Relaxed point defects in HfTa2C3 (Immm)

Each is one defect in a periodic cell, named by the atoms that it adds and removes. Nearby atoms may have rearranged, and its site needn't be the most stable one. Unless it was free, the lattice is the bulk crystal's, which may come from another functional.

One interstitial H atom (C6HHf2Ta4), relaxed in r2SCAN with the lattice free:
13
Lattice="-3.1623 0.0052 -4.5536 -1.6106 4.833 2.2922 1.6186 4.8436 -2.3089" pbc="T T T"
C -1.564 4.837 -4.571
H -4.028 3.151 -2.915
Ta -1.6 1.582 -2.33
C 0.02 3.203 -2.314
Hf -1.592 4.866 -2.306
Hf 1.57 4.931 -2.274
C -3.179 6.482 -2.273
C 0.016 6.511 -2.305
C -3.136 3.186 -2.228
Ta -1.553 8.083 -2.193
Ta 0.05 3.238 -0.205
C -1.6 4.81 0.003
Ta -0.083 6.314 0.066
